Relaxed surfaces of AlN (P63mc)

Miller indices refer to the conventional cell with roughly a = 3.1 Å, c = 5.0 Å. A slab's termination, or an adsorbate's site, needn't be the most stable one. Unless it was free, the lattice is the bulk crystal's, which may come from another functional.

A (10-10) slab (12 Al and 12 N atoms), relaxed in r2SCAN:
24
Lattice="3.107 0 0 0 4.9788 0 0 0 28.2705" pbc="T T F"
N 1.553 1.873 7.014
Al 1.553 0.124 7.216
Al 0 2.458 7.777
N 0 4.359 7.852
Al 0 0.01 9.692
N 0 1.897 9.656
Al 1.553 2.476 10.534
N 1.553 4.383 10.55
N 1.553 1.897 12.342
Al 1.553 4.978 12.35
Al 0 2.485 13.235
N 0 4.386 13.239
N 0 1.896 15.032
Al 0 4.974 15.036
Al 1.553 2.489 15.921
N 1.553 4.386 15.928
N 1.553 1.893 17.721
Al 1.553 4.965 17.736
Al 0 2.499 18.579
N 0 4.386 18.615
N 0 1.87 20.419
Al 0 4.947 20.493
Al 1.553 2.614 21.054
N 1.553 4.362 21.256

A (11-20) slab (14 Al and 14 N atoms), relaxed in r2SCAN:
28
Lattice="4.9788 0 0 0 5.3814 0 0 0 23.2409" pbc="T T F"
N 4.346 1.796 6.978
N 1.856 3.586 6.978
Al 2.579 1.955 7.149
Al 0.09 3.427 7.149
N 1.885 0.898 8.506
Al 4.965 0.884 8.466
Al 2.476 4.497 8.466
N 4.374 4.484 8.506
Al 2.486 1.799 10.078
N 4.388 1.784 10.063
N 1.899 3.597 10.063
Al 4.975 3.582 10.078
N 1.894 0.898 11.62
Al 4.974 0.895 11.62
Al 2.484 4.486 11.62
N 4.384 4.484 11.62
Al 2.486 1.799 13.163
N 4.388 1.784 13.178
N 1.899 3.597 13.178
Al 4.975 3.582 13.163
N 1.885 0.898 14.735
N 4.374 4.484 14.735
Al 4.965 0.884 14.775
Al 2.476 4.497 14.775
Al 2.579 1.955 16.092
Al 0.09 3.427 16.092
N 4.346 1.796 16.263
N 1.856 3.586 16.263

A (21-30) slab (22 Al and 22 N atoms), relaxed in r2SCAN:
44
Lattice="4.9788 0 0 0 8.2203 0 0 0 24.4289" pbc="T T F"
N 1.858 6.425 6.97
Al 0.099 6.299 7.169
N 4.345 4.674 7.327
Al 2.579 4.866 7.467
N 1.869 1.17 8.014
Al 0.111 1.094 8.209
Al 2.459 7.669 8.208
N 4.365 7.627 8.269
N 1.885 4.087 8.998
Al 4.969 4.073 8.959
Al 2.474 2.322 9.296
N 4.369 2.332 9.348
N 1.9 7.04 9.993
Al 4.978 7.019 10.028
N 4.385 5.263 10.343
Al 2.482 5.283 10.352
N 1.896 1.767 11.037
Al 0.001 1.761 11.057
Al 2.478 0 11.348
N 4.386 8.214 11.362
N 1.892 4.695 12.041
Al 4.973 4.696 12.044
Al 2.484 2.938 12.385
N 4.382 2.938 12.388
N 1.897 7.64 13.067
Al 4.968 7.633 13.081
Al 2.491 5.873 13.372
N 4.385 5.866 13.392
Al 4.971 2.35 14.077
N 1.896 2.37 14.086
Al 2.489 0.614 14.401
N 4.389 0.593 14.436
N 1.88 5.302 15.081
Al 4.964 5.311 15.133
N 4.374 3.546 15.431
Al 2.479 3.561 15.47
N 1.876 0.006 16.16
Al 2.601 6.539 16.22
Al 4.948 8.185 16.221
N 4.359 6.463 16.415
Al 0.089 2.767 16.962
N 1.856 2.959 17.102
Al 2.589 1.334 17.26
N 4.347 1.208 17.458
